Relaxed surfaces of Li3Te3RbCs3 (P4/nmm)

Miller indices refer to the conventional cell with roughly a = 5.0 Å, c = 31.6 Å. A slab's termination, or an adsorbate's site, needn't be the most stable one. Unless it was free, the lattice is the bulk crystal's, which may come from another functional.

A (001) slab (6 Cs, 6 Li, 2 Rb and 6 Te atoms), relaxed in r2SCAN+rVV10 with the first 13 atoms held:
20
Lattice="5.0261 0 0 0 5.0261 0 0 0 44.9518" pbc="T T F"
Cs 1.257 1.257 13.7
Rb 3.77 3.77 16.312
Te 1.257 1.257 17.526
Li 3.77 1.257 18.958
Li 1.257 3.77 18.958
Te 3.77 3.77 20.389
Rb 1.257 1.257 21.603
Cs 3.77 3.77 24.215
Te 1.257 1.257 25.52
Li 3.77 1.257 26.97
Li 1.257 3.77 26.97
Te 3.77 3.77 28.43
Cs 1.257 1.257 29.725
Cs 3.77 3.77 8.155
Te 1.257 1.257 9.504
Li 3.77 1.257 10.95
Li 1.257 3.77 10.95
Te 3.77 3.77 12.4
Cs 3.77 3.77 32.707
Cs 1.257 1.257 36.9

A (101) slab (18 Cs, 18 Li, 6 Rb and 18 Te atoms), relaxed in r2SCAN+rVV10 with the first 28 atoms held:
60
Lattice="5.0261 0 0 0 31.9776 0 0 0 32.174" pbc="T T F"
Rb 3.77 1.23 12.78
Cs 1.257 19.566 13.154
Te 3.77 5.099 13.396
Li 1.257 6.531 13.624
Li 3.77 22.287 13.587
Te 1.257 23.719 13.815
Cs 3.77 9.251 14.057
Rb 1.257 27.588 14.43
Li 3.77 30.2 14.846
Te 1.257 31.614 15.071
Cs 3.77 16.2 15.163
Cs 1.257 3.414 15.672
Te 3.77 20.451 15.839
Li 3.77 6.136 16.106
Li 1.257 21.892 16.069
Te 1.257 7.577 16.335
Cs 3.77 24.613 16.502
Cs 1.257 11.827 17.011
Te 3.77 28.391 17.103
Li 1.257 29.805 17.328
Rb 3.77 0.44 17.744
Cs 1.257 18.776 18.117
Te 3.77 4.309 18.359
Li 1.257 5.741 18.587
Li 3.77 21.497 18.55
Te 1.257 22.929 18.778
Cs 3.77 8.461 19.02
Rb 1.257 26.798 19.394
Cs 1.257 21.042 7.859
Te 1.257 24.708 9.012
Li 3.77 23.63 9.131
Rb 1.257 28.423 9.47
Cs 3.77 17.208 9.751
Te 1.257 0.392 10.191
Li 3.77 31.321 10.234
Cs 1.257 4.289 10.519
Te 3.77 21.306 10.766
Cs 1.257 11.997 10.978
Li 1.257 22.781 11.117
Te 1.257 8.191 11.334
Li 3.77 7.178 11.495
Cs 3.77 25.534 11.75
Te 3.77 29.204 12.127
Li 1.257 30.638 12.375
Li 3.77 29.368 19.799
Te 1.257 30.801 20.047
Cs 1.257 2.493 20.424
Li 1.257 20.849 20.679
Te 3.77 19.836 20.84
Li 3.77 5.247 21.057
Cs 3.77 16.03 21.196
Te 1.257 6.721 21.408
Cs 3.77 23.739 21.655
Li 1.257 28.684 21.94
Te 3.77 27.636 21.983
Cs 1.257 10.819 22.424
Rb 3.77 31.583 22.704
Li 1.257 4.397 23.043
Te 3.77 3.32 23.162
Cs 3.77 6.985 24.316

A (101) slab (30 Cs, 30 Li, 10 Rb and 30 Te atoms), relaxed in r2SCAN+rVV10 with the first 28 atoms held:
100
Lattice="5.0261 0 0 0 31.9776 0 0 0 42.1014" pbc="T T F"
Rb 3.77 0.44 17.744
Cs 1.257 18.776 18.117
Te 3.77 4.309 18.359
Li 1.257 5.741 18.587
Li 3.77 21.497 18.55
Te 1.257 22.929 18.778
Cs 3.77 8.461 19.02
Rb 1.257 26.798 19.394
Li 3.77 29.41 19.81
Te 1.257 30.824 20.035
Cs 3.77 15.41 20.126
Cs 1.257 2.624 20.636
Te 3.77 19.661 20.803
Li 1.257 21.102 21.032
Li 3.77 5.346 21.069
Te 1.257 6.787 21.299
Cs 3.77 23.823 21.465
Cs 1.257 11.037 21.975
Te 3.77 27.601 22.067
Li 1.257 29.015 22.292
Rb 3.77 31.628 22.707
Cs 1.257 17.986 23.081
Te 3.77 3.519 23.323
Li 3.77 20.707 23.514
Li 1.257 4.951 23.551
Te 1.257 22.139 23.742
Cs 3.77 7.671 23.984
Rb 1.257 26.008 24.358
Cs 1.257 21.327 7.802
Te 1.257 24.919 9.087
Li 3.77 23.85 9.173
Cs 3.77 17.456 9.51
Rb 1.257 28.615 9.561
Te 1.257 0.547 10.368
Li 3.77 31.491 10.425
Cs 1.257 4.376 10.462
Cs 1.257 12.026 10.748
Te 3.77 21.46 10.7
Li 1.257 22.927 11.135
Te 1.257 8.302 11.38
Li 3.77 7.264 11.547
Cs 3.77 25.64 11.872
Te 3.77 29.31 12.215
Li 1.257 30.754 12.5
Rb 3.77 1.412 13.027
Cs 1.257 19.664 13.022
Te 3.77 5.095 13.317
Li 1.257 6.579 13.598
Li 3.77 22.335 13.601
Te 1.257 23.733 13.879
Cs 3.77 9.473 14.086
Rb 1.257 27.674 14.49
Cs 3.77 15.828 14.612
Li 3.77 30.253 14.921
Te 1.257 31.644 15.197
Cs 1.257 3.471 15.666
Te 3.77 20.456 15.791
Li 3.77 6.184 16.068
Li 1.257 21.868 16.068
Te 1.257 7.596 16.312
Cs 3.77 24.61 16.547
Cs 1.257 11.872 16.941
Te 3.77 28.386 17.119
Li 1.257 29.814 17.381
Li 3.77 28.612 24.721
Te 1.257 30.039 24.982
Cs 3.77 14.576 25.161
Cs 1.257 1.838 25.555
Te 3.77 18.851 25.789
Li 3.77 4.58 26.033
Li 1.257 20.264 26.033
Te 1.257 5.992 26.311
Cs 3.77 22.977 26.435
Te 3.77 26.782 26.904
Li 1.257 28.172 27.18
Cs 1.257 10.619 27.49
Rb 3.77 30.752 27.612
Cs 1.257 16.975 28.016
Te 3.77 2.714 28.222
Li 1.257 4.112 28.5
Li 3.77 19.869 28.503
Te 1.257 21.353 28.785
Cs 3.77 6.783 29.079
Rb 1.257 25.036 29.075
Li 3.77 27.672 29.601
Te 1.257 29.115 29.886
Cs 1.257 0.807 30.229
Li 1.257 19.184 30.554
Te 3.77 18.146 30.722
Li 3.77 3.521 30.966
Te 1.257 4.987 31.401
Cs 3.77 14.422 31.354
Cs 3.77 22.072 31.639
Te 3.77 25.901 31.733
Li 1.257 26.934 31.677
Rb 3.77 29.81 32.54
Cs 1.257 8.992 32.591
Li 1.257 2.597 32.928
Te 3.77 1.529 33.014
Cs 3.77 5.12 34.299

A (113) slab (24 Cs, 24 Li, 8 Rb and 24 Te atoms), relaxed in r2SCAN+rVV10 with the first 33 atoms held:
80
Lattice="7.108 0 0 3.554 33.3315 0 0 0 30.4306" pbc="T T F"
Cs 3.554 3.276 12.781
Cs 7.108 25.508 12.785
Li 5.331 31.058 12.783
Li 8.885 31.058 12.783
Te 7.108 4.513 13.199
Cs 3.554 16.3 13.427
Li 5.331 22.329 13.587
Li 8.885 22.329 13.587
Rb 3.554 27.983 13.62
Te 7.108 29.133 14.009
Te 3.554 7.269 14.129
Cs 7.108 19.151 14.39
Cs 7.108 8.497 14.544
Te 3.554 20.378 14.804
Te 3.554 31.846 14.925
Li 1.777 5.318 15.346
Li 5.331 5.318 15.346
Rb 7.108 32.996 15.313
Cs 3.554 11.347 15.506
Te 7.108 23.135 15.735
Cs 7.108 2.139 16.148
Cs 3.554 24.371 16.152
Li 5.331 29.921 16.15
Li 8.885 29.921 16.15
Te 3.554 3.376 16.566
Cs 7.108 15.163 16.794
Li 5.331 21.192 16.954
Li 8.885 21.192 16.954
Rb 7.108 26.846 16.988
Te 3.554 27.996 17.376
Te 7.108 6.132 17.497
Cs 3.554 18.014 17.757
Cs 3.554 7.36 17.911
Rb 3.554 1.794 8.468
Te 7.108 0.833 8.599
Cs 3.554 26.624 8.801
Li 1.947 7.683 9.078
Li 5.161 7.683 9.078
Te 7.108 25.454 9.104
Cs 7.108 4.429 9.285
Cs 7.108 18.101 9.325
Te 3.554 5.669 9.788
Li 4.99 32.238 9.793
Li 9.226 32.238 9.793
Rb 7.108 28.98 10.301
Li 5.642 23.604 10.398
Li 8.574 23.604 10.398
Te 7.108 8.458 10.721
Te 3.554 30.079 10.694
Cs 7.108 12.752 10.886
Cs 3.554 20.365 10.989
Cs 3.554 9.922 11.425
Te 7.108 21.475 11.429
Te 7.108 32.893 11.482
Li 1.778 6.439 12.049
Li 5.33 6.439 12.049
Rb 7.108 0.963 12.219
Te 3.554 24.191 12.183
Te 7.108 30.836 18.222
Te 7.108 19.317 18.36
Rb 3.554 32.02 18.641
Li 1.76 4.178 18.769
Li 5.348 4.178 18.769
Te 3.554 22.072 19.081
Li 5.639 28.756 19.225
Li 8.578 28.756 19.225
Cs 7.108 9.327 19.618
Te 7.108 2.095 19.722
Cs 7.108 23.222 19.692
Li 5.01 19.974 20.106
Li 9.207 19.974 20.106
Cs 3.554 1.242 20.213
Rb 3.554 25.808 20.506
Te 7.108 26.874 20.506
Cs 3.554 14.094 20.782
Te 3.554 5.205 20.856
Te 3.554 18.088 21.418
Cs 7.108 17.183 21.818
Cs 7.108 4.759 22.1
Cs 3.554 8.135 23.028

A (112) slab (18 Cs, 18 Li, 6 Rb and 18 Te atoms), relaxed in r2SCAN+rVV10 with the first 22 atoms held:
60
Lattice="7.108 0 0 0 32.3702 0 0 0 26.7818" pbc="T T F"
Li 1.777 30.809 11.657
Li 5.331 30.809 11.657
Te 0 24.017 11.95
Te 3.554 8.071 12.004
Cs 3.554 25.29 12.236
Cs 0 9.334 12.288
Rb 0 27.838 12.81
Cs 3.554 12.269 12.949
Te 3.554 29.022 13.077
Li 1.777 6.256 13.417
Li 5.331 6.256 13.417
Li 1.777 22.212 13.365
Li 5.331 22.212 13.365
Te 0 31.816 13.705
Cs 0 16.199 13.833
Rb 3.554 0.63 13.972
Cs 0 3.178 14.545
Cs 3.554 19.134 14.494
Te 3.554 4.451 14.832
Te 0 20.398 14.778
Li 1.777 30.029 15.125
Li 5.331 30.029 15.125
Cs 3.55 9.757 8.145
Cs 0.056 26.015 8.228
Te 3.594 24.848 8.606
Te 7.104 8.843 8.652
Li 1.822 31.391 8.778
Cs 7.106 12.802 8.86
Rb 3.718 28.471 9.421
Te 0.093 29.671 9.646
Cs 3.556 17.131 9.684
Li 2.09 23.183 10.13
Li 5.054 23.177 10.14
Li 1.475 7.196 10.218
Li 5.618 7.197 10.215
Te 3.471 0.296 10.322
Rb 6.962 1.388 10.536
Cs 3.521 4.016 10.911
Cs 0.004 19.979 10.925
Te 3.557 21.157 11.32
Te 7.092 5.192 11.387
Te 3.57 23.276 15.395
Te 7.105 7.312 15.462
Cs 3.55 8.489 15.856
Cs 0.033 24.452 15.87
Rb 3.7 27.08 16.246
Te 0.083 28.172 16.46
Li 5.608 5.291 16.642
Li 2.079 21.272 16.564
Li 5.044 21.271 16.567
Li 1.464 5.285 16.651
Cs 7.106 11.337 17.098
Te 3.461 31.168 17.136
Rb 6.944 -0.003 17.361
Cs 3.556 15.666 17.922
Li 1.732 29.448 18.004
Te 3.558 19.625 18.13
Te 7.068 3.62 18.176
Cs 3.498 2.453 18.554
Cs 0.004 18.711 18.637

A (201) slab (30 Cs, 30 Li, 10 Rb and 30 Te atoms), relaxed in r2SCAN+rVV10 with the first 34 atoms held:
100
Lattice="5.0261 0 0 0 63.36 0 0 0 28.5862" pbc="T T F"
Cs 1.257 36.223 12.205
Te 3.77 5.844 12.309
Li 1.257 7.29 12.424
Li 3.77 38.97 12.424
Te 1.257 40.425 12.539
Cs 3.77 10.036 12.642
Cs 1.257 44.715 12.881
Cs 3.77 17.05 13.2
Cs 1.257 51.729 13.439
Te 3.77 21.34 13.542
Li 1.257 22.795 13.657
Li 3.77 54.475 13.657
Te 1.257 55.921 13.773
Cs 3.77 25.542 13.876
Rb 1.257 59.826 14.083
Te 3.77 29.356 14.18
Li 1.257 30.783 14.293
Li 3.77 62.463 14.293
Te 1.257 0.53 14.407
Rb 3.77 33.42 14.503
Cs 1.257 4.344 14.71
Te 3.77 37.325 14.814
Li 3.77 7.09 14.929
Li 1.257 38.77 14.929
Te 1.257 8.545 15.045
Cs 3.77 41.517 15.147
Cs 1.257 12.836 15.386
Cs 3.77 48.531 15.705
Cs 1.257 19.85 15.944
Te 3.77 52.821 16.047
Li 3.77 22.596 16.163
Li 1.257 54.276 16.163
Te 1.257 24.042 16.278
Cs 3.77 57.023 16.381
Cs 3.77 18.482 7.094
Cs 1.257 52.805 8.068
Te 3.77 21.913 8.584
Cs 3.77 25.945 8.629
Te 1.257 56.55 8.915
Li 1.257 22.87 9
Li 3.77 55.487 9.121
Rb 1.257 60.323 9.094
Te 3.77 29.762 9.33
Cs 1.257 12.637 9.418
Cs 1.257 4.843 9.479
Rb 3.77 33.822 9.521
Te 1.257 1.003 9.573
Li 1.257 30.764 9.651
Li 3.77 63.321 9.712
Te 3.77 37.731 9.837
Cs 3.77 41.615 9.848
Te 1.257 8.804 10.016
Li 1.257 38.732 10.222
Cs 3.77 49.028 10.17
Li 3.77 7.792 10.25
Cs 1.257 20.087 10.92
Te 3.77 53.279 10.921
Li 3.77 23.018 11.158
Te 1.257 24.544 11.235
Li 1.257 54.788 11.164
Cs 3.77 57.587 11.581
Rb 1.257 28.232 11.675
Te 3.77 61.277 11.669
Li 3.77 30.948 11.825
Li 1.257 62.753 11.824
Te 1.257 32.476 11.915
Rb 3.77 2.091 12.146
Rb 1.257 27.795 16.44
Te 3.77 60.77 16.671
Li 3.77 30.493 16.762
Li 1.257 62.298 16.761
Rb 3.77 1.654 16.911
Te 1.257 31.969 16.917
Cs 1.257 35.659 17.005
Te 3.77 5.342 17.351
Li 1.257 6.868 17.428
Li 3.77 38.458 17.423
Cs 3.77 9.799 17.666
Te 1.257 39.966 17.665
Li 1.257 22.094 18.336
Cs 1.257 44.218 18.416
Li 3.77 54.514 18.364
Te 3.77 21.082 18.57
Cs 1.257 51.631 18.738
Te 1.257 55.515 18.75
Li 1.257 29.925 18.874
Li 3.77 62.482 18.935
Te 3.77 28.883 19.013
Cs 3.77 25.043 19.107
Rb 1.257 59.423 19.065
Cs 3.77 17.248 19.168
Te 1.257 0.124 19.256
Rb 3.77 32.922 19.492
Li 1.257 37.759 19.465
Li 3.77 7.016 19.586
Te 3.77 36.696 19.672
Cs 1.257 3.941 19.957
Te 1.257 7.972 20.002
Cs 3.77 40.441 20.518
Cs 1.257 11.404 21.493

A (001) slab (6 Cs, 6 Li, 2 Rb and 6 Te atoms), relaxed in r2SCAN+rVV10:
20
Lattice="5.0261 0 0 0 5.0261 0 0 0 43.9321" pbc="T T F"
Cs 1.257 1.257 8.069
Cs 3.77 3.77 11.215
Te 1.257 1.257 12.495
Li 3.77 1.257 13.956
Li 1.257 3.77 13.956
Te 3.77 3.77 15.407
Cs 1.257 1.257 16.711
Rb 3.77 3.77 19.322
Te 1.257 1.257 20.535
Li 3.77 1.257 21.966
Li 1.257 3.77 21.966
Te 3.77 3.77 23.397
Rb 1.257 1.257 24.61
Cs 3.77 3.77 27.221
Te 1.257 1.257 28.525
Li 3.77 1.257 29.976
Li 1.257 3.77 29.976
Te 3.77 3.77 31.437
Cs 1.257 1.257 32.717
Cs 3.77 3.77 35.863

A (112) slab (18 Cs, 18 Li, 6 Rb and 18 Te atoms), relaxed in r2SCAN+rVV10 with the first 24 atoms held:
60
Lattice="7.108 0 0 0 32.3702 0 0 0 26.8336" pbc="T T F"
Li 1.777 5.476 11.709
Li 5.331 5.476 11.709
Li 1.777 21.431 11.657
Li 5.331 21.431 11.657
Te 3.554 31.036 11.998
Cs 3.554 15.419 12.125
Rb 0 32.22 12.264
Cs 3.554 2.398 12.838
Cs 0 18.354 12.786
Te 0 3.671 13.124
Te 3.554 19.617 13.07
Li 1.777 29.249 13.417
Li 5.331 29.249 13.417
Te 0 22.456 13.709
Te 3.554 6.51 13.763
Cs 0 7.773 14.048
Cs 3.554 23.729 13.996
Rb 0 26.277 14.569
Cs 3.554 10.708 14.708
Te 3.554 27.462 14.836
Li 1.777 20.651 15.125
Li 5.331 20.651 15.125
Li 1.777 4.696 15.176
Li 5.331 4.696 15.176
Cs 0.18 16.739 7.907
Rb 3.611 0.626 8.68
Li 1.832 22.088 8.707
Li 5.336 6.116 8.798
Te 0.029 31.844 8.754
Cs 0.157 3.219 9.203
Cs 3.759 19.224 9.265
Te 0.125 20.35 9.567
Te 3.641 4.369 9.661
Li 1.488 30.14 10.222
Li 5.639 30.143 10.211
Te 6.988 7.386 10.324
Te 3.475 23.314 10.277
Cs 6.959 24.477 10.311
Cs 3.361 8.516 10.445
Cs 6.972 11.51 10.467
Rb 3.515 26.976 11.137
Te 7.097 28.147 11.438
Te 0.011 30.35 15.395
Rb 3.593 31.521 15.696
Cs 0.136 14.617 16.367
Cs 3.747 17.61 16.388
Cs 0.149 1.65 16.522
Te 0.12 18.741 16.509
Te 3.633 2.813 16.557
Li 1.469 28.354 16.622
Li 5.62 28.357 16.612
Te 3.467 21.758 17.173
Te 6.983 5.777 17.267
Cs 3.349 6.903 17.568
Cs 6.952 22.908 17.63
Li 1.772 20.011 18.035
Li 5.276 4.039 18.126
Te 7.079 26.654 18.08
Rb 3.497 25.501 18.153
Cs 6.928 9.388 18.927

A (110) slab (18 Cs, 18 Li, 6 Rb and 18 Te atoms), relaxed in r2SCAN+rVV10 with the first 26 atoms held:
60
Lattice="7.108 0 0 0 31.5802 0 0 0 27.0421" pbc="T T F"
Li 1.777 0 11.744
Li 5.331 0 11.744
Li 1.777 8.013 11.744
Li 5.331 8.013 11.744
Li 1.777 23.567 11.744
Li 5.331 23.567 11.744
Te 0 1.432 13.521
Rb 3.554 2.646 13.521
Cs 0 5.257 13.521
Te 3.554 6.563 13.521
Te 0 9.472 13.521
Cs 3.554 10.768 13.521
Cs 0 13.776 13.521
Cs 3.554 17.804 13.521
Cs 0 20.812 13.521
Te 3.554 22.108 13.521
Te 0 25.017 13.521
Cs 3.554 26.323 13.521
Rb 0 28.935 13.521
Te 3.554 30.148 13.521
Li 1.777 0 15.298
Li 5.331 0 15.298
Li 1.777 8.013 15.298
Li 5.331 8.013 15.298
Li 1.777 23.567 15.298
Li 5.331 23.567 15.298
Li 1.733 8.037 8.743
Li 1.821 23.544 8.743
Li 1.777 0 8.8
Cs 3.452 13.618 9.283
Cs 0.102 17.962 9.283
Cs 3.669 5.315 9.778
Cs 6.993 26.265 9.778
Cs 6.917 10.729 9.884
Cs 3.745 20.851 9.884
Te 3.486 1.512 10.032
Rb 6.995 2.696 10.043
Te 0.064 6.502 9.976
Te 3.435 9.557 9.96
Te 0.119 22.023 9.96
Te 3.49 25.078 9.976
Rb 3.667 28.884 10.043
Te 0.068 30.068 10.032
Te 3.486 1.512 17.011
Rb 6.995 2.696 16.999
Rb 3.667 28.884 16.999
Te 0.068 30.068 17.011
Te 0.064 6.502 17.066
Te 3.435 9.557 17.082
Te 0.119 22.023 17.082
Te 3.49 25.078 17.066
Cs 6.917 10.729 17.158
Cs 3.745 20.851 17.158
Cs 3.669 5.315 17.264
Cs 6.993 26.265 17.264
Cs 3.452 13.618 17.759
Cs 0.102 17.962 17.759
Li 1.777 0 18.242
Li 1.733 8.037 18.299
Li 1.821 23.544 18.299

A (112) slab (18 Cs, 18 Li, 6 Rb and 18 Te atoms), relaxed in r2SCAN+rVV10 with the first 24 atoms held:
60
Lattice="7.108 0 0 0 32.3702 0 0 0 26.4893" pbc="T T F"
Te 3.554 21.178 11.311
Te 0 5.232 11.365
Li 1.777 30.809 11.657
Li 5.331 30.809 11.657
Te 0 24.017 11.95
Te 3.554 8.071 12.004
Cs 3.554 25.29 12.236
Cs 0 9.334 12.288
Rb 0 27.838 12.81
Cs 3.554 12.269 12.949
Te 3.554 29.022 13.077
Li 1.777 6.256 13.417
Li 5.331 6.256 13.417
Li 1.777 22.212 13.365
Li 5.331 22.212 13.365
Te 0 31.816 13.705
Cs 0 16.199 13.833
Rb 3.554 0.63 13.972
Cs 0 3.178 14.545
Cs 3.554 19.134 14.494
Te 3.554 4.451 14.832
Te 0 20.398 14.778
Li 1.777 30.029 15.125
Li 5.331 30.029 15.125
Cs 3.554 9.772 8.124
Cs 0 25.929 8.145
Li 1.783 31.458 8.529
Li 5.325 31.458 8.529
Te 3.554 24.799 8.556
Te 0 8.9 8.652
Cs 0 12.848 8.907
Rb 3.554 28.29 9.525
Te 0 29.76 9.474
Cs 3.554 17.341 9.71
Te 3.554 0.265 10.102
Li 1.486 7.229 10.201
Li 5.622 7.229 10.201
Li 2.062 23.196 10.153
Li 5.046 23.196 10.153
Rb 0 1.546 10.751
Cs 3.554 4.031 10.962
Cs 0 20.033 10.966
Te 3.554 23.216 15.347
Te 0 7.333 15.451
Cs 3.554 8.398 15.878
Cs 0 24.587 15.906
Te 0 28.195 16.307
Li 2.077 21.29 16.541
Li 5.032 21.29 16.541
Li 1.48 5.257 16.678
Li 5.628 5.257 16.678
Rb 3.554 27.723 17.046
Te 3.554 31.298 16.96
Cs 0 11.144 17.053
Rb 0 31.761 17.64
Cs 3.554 15.698 17.907
Te 3.554 19.587 18.111
Te 0 3.629 18.166
Cs 3.554 2.324 18.511
Cs 0 18.823 18.69

A (203) slab (30 Cs, 30 Li, 10 Rb and 30 Te atoms), relaxed in r2SCAN+rVV10 with the first 36 atoms held:
100
Lattice="5.0261 0 0 0 64.9352 0 0 0 28.6047" pbc="T T F"
Te 3.77 53.679 12.103
Te 1.257 64.869 12.19
Li 3.77 22.631 12.442
Li 1.257 55.099 12.442
Rb 3.77 33.582 12.472
Cs 1.257 44.992 12.612
Te 1.257 24.042 12.778
Cs 1.257 3.655 13.079
Cs 3.77 57.779 13.082
Te 3.77 37.392 13.382
Cs 3.77 16.442 13.548
Li 3.77 6.335 13.719
Rb 1.257 27.852 13.688
Li 1.257 38.803 13.719
Te 3.77 61.5 13.97
Te 1.257 7.755 14.058
Cs 1.257 51.836 14.246
Li 3.77 30.425 14.302
Li 1.257 62.893 14.302
Cs 3.77 41.482 14.358
Te 3.77 20.628 14.547
Te 1.257 31.818 14.635
Rb 3.77 0.531 14.917
Li 1.257 22.048 14.886
Li 3.77 54.515 14.886
Cs 1.257 11.941 15.057
Te 1.257 55.926 15.223
Cs 3.77 24.728 15.526
Cs 1.257 35.539 15.523
Te 3.77 4.341 15.826
Cs 3.77 48.326 15.992
Rb 1.257 59.736 16.132
Li 1.257 5.751 16.163
Li 3.77 38.219 16.163
Te 3.77 28.449 16.414
Te 1.257 39.639 16.502
Cs 3.77 18.66 7.754
Cs 1.257 5.463 7.991
Te 3.77 38.92 8.657
Rb 1.257 29.359 8.78
Rb 1.257 60.122 8.888
Te 3.77 62.7 9.088
Cs 1.257 12.911 9.199
Cs 3.77 42.509 9.176
Cs 1.257 53.306 9.218
Te 1.257 9.037 9.305
Li 1.257 39.675 9.289
Li 3.77 7.958 9.389
Te 3.77 21.78 9.76
Te 1.257 32.697 9.85
Li 3.77 31.694 9.927
Li 1.257 63.366 9.924
Rb 3.77 1.259 9.986
Cs 1.257 36.428 10.108
Te 1.257 56.826 10.194
Li 1.257 22.703 10.31
Cs 3.77 25.642 10.383
Li 3.77 55.901 10.411
Te 3.77 5.529 10.811
Cs 3.77 49.656 10.919
Li 1.257 7.007 11.322
Li 3.77 39.42 11.338
Te 3.77 29.31 11.417
Te 1.257 41.154 11.69
Cs 1.257 19.723 11.813
Li 3.77 63.159 11.834
Li 1.257 30.925 11.992
Cs 3.77 9.85 12.096
Cs 1.257 18.533 16.509
Li 3.77 62.393 16.612
Cs 3.77 8.66 16.791
Li 1.257 30.159 16.771
Te 3.77 52.164 16.915
Te 1.257 64.008 17.187
Li 3.77 21.375 17.283
Li 1.257 53.898 17.267
Cs 1.257 43.662 17.686
Te 1.257 22.854 17.794
Cs 1.257 2.741 18.222
Li 1.257 37.417 18.194
Li 3.77 5.68 18.294
Te 3.77 36.492 18.411
Cs 3.77 56.89 18.497
Rb 1.257 27.123 18.618
Li 3.77 29.952 18.681
Li 1.257 61.624 18.678
Te 1.257 6.603 18.845
Te 3.77 60.621 18.755
Li 1.257 20.425 19.216
Te 3.77 19.346 19.299
Li 3.77 53.643 19.316
Cs 3.77 15.472 19.405
Cs 3.77 40.012 19.386
Cs 1.257 50.809 19.429
Te 1.257 30.618 19.517
Rb 3.77 33.196 19.716
Rb 3.77 63.959 19.825
Te 1.257 54.398 19.948
Cs 3.77 22.92 20.614
Cs 1.257 9.723 20.851

A (102) slab (18 Cs, 18 Li, 6 Rb and 18 Te atoms), relaxed in r2SCAN+rVV10 with the first 40 atoms held:
60
Lattice="5.0261 0 0 0 33.1414 0 0 0 34.8854" pbc="T T F"
Cs 1.257 17.926 12.979
Cs 1.257 1.579 13.051
Te 3.77 27.585 13.416
Li 3.77 20.551 13.815
Li 3.77 4.205 13.886
Li 1.257 28.949 13.851
Te 1.257 5.596 14.329
Te 1.257 21.933 14.255
Cs 3.77 14.298 14.462
Rb 3.77 31.47 14.653
Rb 1.257 25.666 15.443
Cs 1.257 9.697 15.634
Te 3.77 2.061 15.841
Te 3.77 18.398 15.767
Li 1.257 19.789 16.21
Li 3.77 28.187 16.245
Li 1.257 3.443 16.281
Te 1.257 29.551 16.68
Cs 3.77 22.415 17.045
Cs 3.77 6.068 17.117
Cs 1.257 0.055 17.84
Cs 1.257 16.402 17.769
Te 3.77 26.06 18.206
Li 3.77 19.027 18.604
Li 1.257 27.425 18.64
Li 3.77 2.681 18.676
Te 1.257 20.409 19.044
Te 1.257 4.071 19.118
Cs 3.77 12.773 19.251
Rb 3.77 29.945 19.442
Rb 1.257 24.141 20.232
Cs 1.257 8.172 20.424
Te 3.77 0.537 20.631
Te 3.77 16.874 20.556
Li 1.257 18.265 20.999
Li 3.77 26.662 21.035
Li 1.257 1.918 21.07
Te 1.257 28.027 21.469
Cs 3.77 20.89 21.835
Cs 3.77 4.544 21.906
Cs 1.257 20.21 7.941
Cs 3.77 16.252 9.315
Li 3.77 22.569 9.594
Te 1.257 23.641 9.639
Rb 1.257 27.229 10.651
Te 3.77 20.025 10.869
Li 1.257 21.408 11.441
Li 3.77 29.959 11.865
Te 1.257 31 11.973
Cs 3.77 24.025 12.48
Cs 1.257 31.586 22.406
Te 3.77 24.611 22.912
Li 1.257 25.652 23.021
Li 3.77 1.062 23.445
Te 1.257 2.445 24.016
Rb 3.77 28.382 24.234
Te 3.77 31.971 25.246
Li 1.257 33.042 25.292
Cs 1.257 6.218 25.571
Cs 3.77 2.26 26.945
